Relaxed structures: Pm-3m PbTiO3(110) on R-3m TlBiS2(10-14)

3 cells of PbTiO3(110) on 2 of TlBiS2(10-14), with [001] along [1-210]; the film is strained by +4.9% and +4.3% in the plane and −3.0% along its normal. The learned potential PET-MAD placed the film on the substrate, for up to three pairs of terminations. DFT then relaxed up to 6 Å on each side of the interface, with the rest of the substrate held and the rest of the film rigid, and the same atoms of each slab alone.

The interface (16 Bi, 63 O, 21 Pb, 32 S, 21 Ti and 16 Tl atoms), relaxed in r2SCAN+rVV10:
169
Lattice="4.1005 0 0 0 17.4879 0 0 0 56" pbc="T T F"
Tl 2.053 3.996 6.82
Tl 2.053 12.74 6.82
S 4.098 6.498 7.032
S 4.098 15.242 7.032
Bi 2.046 8.302 7.142
Bi 2.046 17.046 7.142
S 4.097 1.661 7.204
S 4.097 10.405 7.204
S 2.055 8.417 9.736
S 2.055 17.161 9.736
Bi 0.005 1.71 9.878
Bi 0.005 10.454 9.878
Tl 0.007 6.008 10.003
Tl 0.007 14.752 10.003
S 2.057 3.604 10.057
S 2.057 12.348 10.057
S 0 1.541 12.847
S 0 10.285 12.847
Bi 2.05 3.501 12.992
Tl 2.05 7.873 12.992
Bi 2.05 12.245 12.992
Tl 2.05 16.617 12.992
S 0 5.462 13.137
S 0 14.206 13.137
S 2.05 3.464 15.832
S 2.05 12.207 15.832
Tl 0 1.052 15.977
Bi 0 5.424 15.977
Tl 0 9.796 15.977
Bi 0 14.168 15.977
S 2.05 7.385 16.123
S 2.05 16.128 16.123
S 0 5.387 18.817
S 0 14.131 18.817
Tl 2.05 2.975 18.963
Bi 2.05 7.347 18.963
Tl 2.05 11.719 18.963
Bi 2.05 16.091 18.963
S 0 0.564 19.108
S 0 9.307 19.108
S 2.05 7.309 21.803
S 2.05 16.053 21.803
Bi 0 0.526 21.948
Tl 0 4.898 21.948
Bi 0 9.27 21.948
Tl 0 13.642 21.948
S 2.05 2.486 22.093
S 2.05 11.23 22.093
S 0.008 0.541 24.706
Bi 2.061 2.495 24.852
S 0.009 9.269 24.885
S 0.011 4.426 24.97
Tl 2.062 6.828 24.988
Bi 2.059 11.23 24.963
Tl 2.058 15.591 25.035
S 0.01 13.208 25.076
S 2.062 2.471 27.786
S 2.062 11.128 27.771
Tl 0.014 17.431 27.811
Bi 0.031 4.569 27.903
Tl 0.014 8.818 27.93
Bi 0.015 13.05 27.95
S 2.067 6.43 28.175
S 2.058 14.96 28.428
O 0.044 4.159 30.109
O 4.062 0.832 30.18
O 0.053 12.736 30.25
Pb 2.105 2.245 30.505
Pb 2.008 14.056 31.062
Pb 2.049 7.884 31.457
O 2.128 11.338 31.543
Ti 3.993 5.148 31.607
O 2.142 5.502 31.609
Ti 3.925 11.461 31.61
O 1.986 17.054 31.591
Ti 0.162 17.255 31.634
O 0.088 6.996 32.395
O 0.051 9.721 32.634
O 4.073 15.44 32.608
O 0.037 3.923 32.912
O 0.035 0.981 32.965
O 4.065 12.644 32.959
O 2.128 8.158 33.943
Ti 4.039 8.51 33.992
Ti 0.078 14.366 34.072
Ti 3.963 2.567 34.232
Pb 1.991 11.63 34.227
O 1.962 14.079 34.226
Pb 2.08 17.372 34.202
O 2.143 2.398 34.294
Pb 1.964 5.612 34.282
O 0.024 6.695 35.375
O 0.008 9.646 35.458
O 4.067 12.599 35.546
O 4.064 15.615 35.472
O 0.036 0.998 35.55
O 0.034 3.873 35.596
Pb 2.041 2.538 36.868
O 2.041 5.452 36.868
Ti 4.091 5.452 36.868
Pb 2.041 8.367 36.868
O 2.041 11.282 36.868
Ti 4.091 11.282 36.868
Pb 2.041 14.196 36.868
O 2.041 17.111 36.868
Ti 4.091 17.111 36.868
O 4.091 1.081 38.217
O 4.091 3.995 38.217
O 4.091 6.91 38.217
O 4.091 9.824 38.217
O 4.091 12.739 38.217
O 4.091 15.654 38.217
O 2.041 2.538 39.565
Ti 4.091 2.538 39.565
Pb 2.041 5.452 39.565
O 2.041 8.367 39.565
Ti 4.091 8.367 39.565
Pb 2.041 11.282 39.565
O 2.041 14.196 39.565
Ti 4.091 14.196 39.565
Pb 2.041 17.111 39.565
O 4.091 1.081 40.913
O 4.091 3.995 40.913
O 4.091 6.91 40.913
O 4.091 9.824 40.913
O 4.091 12.739 40.913
O 4.091 15.654 40.913
Pb 2.041 2.538 42.261
O 2.041 5.452 42.261
Ti 4.091 5.452 42.261
Pb 2.041 8.367 42.261
O 2.041 11.282 42.261
Ti 4.091 11.282 42.261
Pb 2.041 14.196 42.261
O 2.041 17.111 42.261
Ti 4.091 17.111 42.261
O 4.091 1.081 43.609
O 4.091 3.995 43.609
O 4.091 6.91 43.609
O 4.091 9.824 43.609
O 4.091 12.739 43.609
O 4.091 15.654 43.609
Pb 2.163 0.026 44.812
Pb 2.163 5.855 44.812
Pb 2.163 11.684 44.812
O 1.982 2.498 44.886
O 1.982 8.327 44.886
O 1.982 14.156 44.886
Ti 0.17 2.726 45.041
Ti 0.17 8.555 45.041
Ti 0.17 14.385 45.041
O 4.068 1.072 46.256
O 4.068 6.902 46.256
O 4.068 12.731 46.256
O 0.003 3.911 46.458
O 0.003 9.74 46.458
O 0.003 15.57 46.458
Ti 0.114 5.521 47.394
Ti 0.114 11.35 47.394
Ti 0.114 17.179 47.394
O 2.034 5.596 47.553
O 2.034 11.425 47.553
O 2.034 17.255 47.553
Pb 2.111 1.501 48.93
Pb 2.111 7.331 48.93
Pb 2.111 13.16 48.93
O 4.1 0.387 49.147
O 4.1 6.216 49.147
O 4.1 12.045 49.147

The strained slab of Pm-3m PbTiO3(110) alone (63 O, 21 Pb and 21 Ti atoms), relaxed in r2SCAN+rVV10:
105
Lattice="4.1005 0 0 0 17.4879 0 0 0 33.6" pbc="T T F"
O 0.016 0.407 7.296
O 0.051 6.511 7.41
O 0.038 12.224 7.37
Pb 1.985 1.531 7.699
Pb 1.914 13.366 7.956
Pb 1.876 7.666 8.093
O 2.07 17.095 8.838
O 2.113 5.518 8.872
Ti 3.968 5.489 8.926
O 2.099 11.281 8.853
Ti 3.97 11.257 8.939
Ti 3.99 17.053 8.962
O 0.071 3.778 9.825
O 0.054 9.547 9.803
O 0.016 15.375 9.826
O 4.098 0.949 10.105
O 0.082 12.59 10.134
O 0.108 6.797 10.153
Ti 0.141 2.683 11.275
Ti 3.985 8.486 11.316
Ti 3.966 14.297 11.335
O 2.164 8.227 11.436
O 2.145 14.027 11.45
O 1.989 2.392 11.457
Pb 1.985 5.738 11.553
Pb 1.949 11.565 11.551
Pb 2.022 17.456 11.553
O 0.007 3.944 12.694
O 0.048 9.775 12.701
O 0.019 15.572 12.714
O 4.084 0.956 12.757
O 0.06 6.818 12.773
O 0.054 12.635 12.762
Pb 2.05 2.55 14.107
O 2.05 5.464 14.107
Ti 4.1 5.464 14.107
Pb 2.05 8.379 14.107
O 2.05 11.294 14.107
Ti 4.1 11.294 14.107
Pb 2.05 14.208 14.107
O 2.05 17.123 14.107
Ti 4.1 17.123 14.107
O 4.1 1.092 15.455
O 4.1 4.007 15.455
O 4.1 6.922 15.455
O 4.1 9.836 15.455
O 4.1 12.751 15.455
O 4.1 15.666 15.455
O 2.05 2.55 16.803
Ti 4.1 2.55 16.803
Pb 2.05 5.464 16.803
O 2.05 8.379 16.803
Ti 4.1 8.379 16.803
Pb 2.05 11.294 16.803
O 2.05 14.208 16.803
Ti 4.1 14.208 16.803
Pb 2.05 17.123 16.803
O 4.1 1.092 18.151
O 4.1 4.007 18.151
O 4.1 6.922 18.151
O 4.1 9.836 18.151
O 4.1 12.751 18.151
O 4.1 15.666 18.151
Pb 2.05 2.55 19.5
O 2.05 5.464 19.5
Ti 4.1 5.464 19.5
Pb 2.05 8.379 19.5
O 2.05 11.294 19.5
Ti 4.1 11.294 19.5
Pb 2.05 14.208 19.5
O 2.05 17.123 19.5
Ti 4.1 17.123 19.5
O 4.1 1.092 20.848
O 4.1 4.007 20.848
O 4.1 6.922 20.848
O 4.1 9.836 20.848
O 4.1 12.751 20.848
O 4.1 15.666 20.848
Pb 2.172 0.037 22.051
O 1.99 2.51 22.124
Pb 2.172 5.867 22.051
O 1.99 8.339 22.124
Pb 2.172 11.696 22.051
O 1.99 14.168 22.124
Ti 0.178 2.738 22.28
Ti 0.178 8.567 22.28
Ti 0.178 14.396 22.28
O 4.077 1.084 23.495
O 4.077 6.914 23.495
O 4.077 12.743 23.495
O 0.012 3.923 23.696
O 0.012 9.752 23.696
O 0.012 15.581 23.696
Ti 0.123 5.533 24.633
Ti 0.123 11.362 24.633
Ti 0.123 17.191 24.633
O 2.042 5.608 24.791
O 2.042 11.437 24.791
O 2.042 17.267 24.791
Pb 2.12 1.513 26.169
Pb 2.12 7.342 26.169
Pb 2.12 13.172 26.169
O 0.008 0.398 26.385
O 0.008 6.228 26.385
O 0.008 12.057 26.385
